Relaxed point defects in AgZn2AlTe4 (I-42m)

Each is one defect in a periodic cell, named by the atoms that it adds and removes. Nearby atoms may have rearranged, and its site needn't be the most stable one. Unless it was free, the lattice is the bulk crystal's, which may come from another functional.

One Te vacancy (Ag8Al8Te31Zn16), relaxed in r2SCAN+rVV10:
63
Lattice="-12.4042 0 0 0 -12.4042 0 18.6063 18.6063 12.1294" pbc="T T T"
Ag -6.157 -12.362 0.006
Ag -0.039 -12.353 0
Al -9.339 -9.284 0.024
Al -3.027 -9.303 0.05
Ag -6.18 -6.188 0.007
Al -3.097 -3.098 0.023
Ag 0.057 -6.246 0.118
Te 1.61 -1.586 1.53
Te -4.574 -7.803 1.57
Te -7.828 -4.608 1.563
Te -1.572 -4.553 1.598
Te -4.58 -1.598 1.586
Te -7.744 1.7 1.567
Te 1.588 -7.917 1.715
Te -1.511 1.653 1.686
Zn 3.511 -0.282 2.711
Zn -3.064 -6.204 3.039
Zn -6.16 -3.156 3.041
Zn 3.144 -6.249 3.086
Zn 0.019 -3.056 3.113
Zn -3.056 -0.001 3.051
Zn -6.177 3.2 3.155
Zn 0.169 2.923 3.445
Te 1.503 -4.715 4.529
Te -4.692 1.498 4.525
Te -4.676 -4.73 4.554
Te 4.743 -1.56 4.568
Te -1.347 -1.327 4.571
Te -1.481 4.708 4.563
Te 4.586 4.599 4.66
Ag 1.833 2.314 5.433
Al 0.19 0.393 5.939
Ag -3.028 -3.014 6.041
Al 6.165 0.073 6.083
Ag 9.284 3.123 6.116
Al 0.017 6.199 6.105
Al 6.16 6.175 6.066
Ag 3.021 9.321 6.142
Te 4.501 1.604 7.414
Te 1.569 4.586 7.474
Te 10.915 1.528 7.65
Te 4.703 7.711 7.625
Te 10.937 7.726 7.638
Te 7.674 10.947 7.599
Te 1.459 11.056 7.574
Te 7.661 4.721 7.657
Zn 6.085 3.063 9.019
Zn 3.089 6.15 9.043
Zn 12.428 3.149 9.084
Zn 9.312 6.215 9.103
Zn 6.195 9.332 9.101
Zn 12.431 9.38 9.088
Zn 3.138 12.441 9.065
Zn 9.299 12.412 9.094
Te 4.588 4.6 10.589
Te 10.815 4.618 10.597
Te 7.808 7.829 10.576
Te 14.065 7.838 10.558
Te 4.619 10.841 10.601
Te 10.78 10.815 10.605
Te 7.749 13.998 10.561
Te 14.028 14.031 10.583
Al 9.293 15.484 12.093
